Relaxed structures from a DFT study of ZnMe2 adsorbed on bare Co(0001)

They can include metastable forms and reference structures, such as a clean host or a free molecule. Learned potentials proposed many of the starting structures, and made any amorphous part.

A slab (C2Co64H6Zn, net moment 105.7 μB), relaxed in vdW-DF2 with the first 32 atoms held:
73
Lattice="10.2031 0 0 -5.1016 8.8362 0 0 0 27.9585" pbc="T T F"
Co 0 1.472 5.178
Co 2.55 1.472 5.178
Co 5.102 1.472 5.178
Co 7.652 1.472 5.178
Co -1.276 3.681 5.178
Co 1.276 3.681 5.178
Co 3.826 3.681 5.178
Co 6.377 3.681 5.178
Co -2.55 5.891 5.178
Co 0 5.891 5.178
Co 2.55 5.891 5.178
Co 5.102 5.891 5.178
Co -3.826 8.1 5.178
Co -1.276 8.1 5.178
Co 1.276 8.1 5.178
Co 3.826 8.1 5.178
Co 1.276 0.736 7.249
Co 3.826 0.736 7.249
Co 6.377 0.736 7.249
Co 8.928 0.736 7.249
Co 0 2.945 7.249
Co 2.55 2.945 7.249
Co 5.102 2.945 7.249
Co 7.652 2.945 7.249
Co -1.276 5.155 7.249
Co 1.276 5.155 7.249
Co 3.826 5.155 7.249
Co 6.377 5.155 7.249
Co -2.55 7.363 7.249
Co 0 7.363 7.249
Co 2.55 7.363 7.249
Co 5.102 7.363 7.249
Co 3.836 3.677 9.347
Co 5.11 5.884 9.349
Co 0.01 1.467 9.379
Co 2.555 1.459 9.371
Co 5.111 1.469 9.354
Co 7.669 1.462 9.366
Co -1.258 3.672 9.367
Co 1.274 3.673 9.369
Co 6.387 3.676 9.351
Co -2.542 5.883 9.354
Co 0.009 5.885 9.351
Co 2.561 5.884 9.354
Co -3.815 8.103 9.365
Co -1.267 8.093 9.351
Co 1.283 8.093 9.357
Co 3.835 8.104 9.366
Co 2.591 2.959 11.338
Co 7.625 2.953 11.34
Co -1.263 5.155 11.349
Co 5.103 7.325 11.336
Co -2.536 7.363 11.348
Co 1.283 0.731 11.421
Co 3.838 0.725 11.359
Co 6.383 0.731 11.365
Co 8.934 0.733 11.423
Co 0.004 2.942 11.42
Co 5.11 2.932 11.354
Co 1.28 5.156 11.357
Co 3.825 5.158 11.353
Co 6.388 5.152 11.354
Co 0.003 7.356 11.37
Co 2.554 7.362 11.366
C 0.037 1.48 13.176
Zn 1.218 8.085 13.538
H 0.925 0.973 13.582
H 9.364 0.973 13.603
H 0.043 2.502 13.583
C 1.318 8.143 15.537
H 6.412 0.346 15.867
H 2.239 7.659 15.865
H 0.458 7.619 15.955
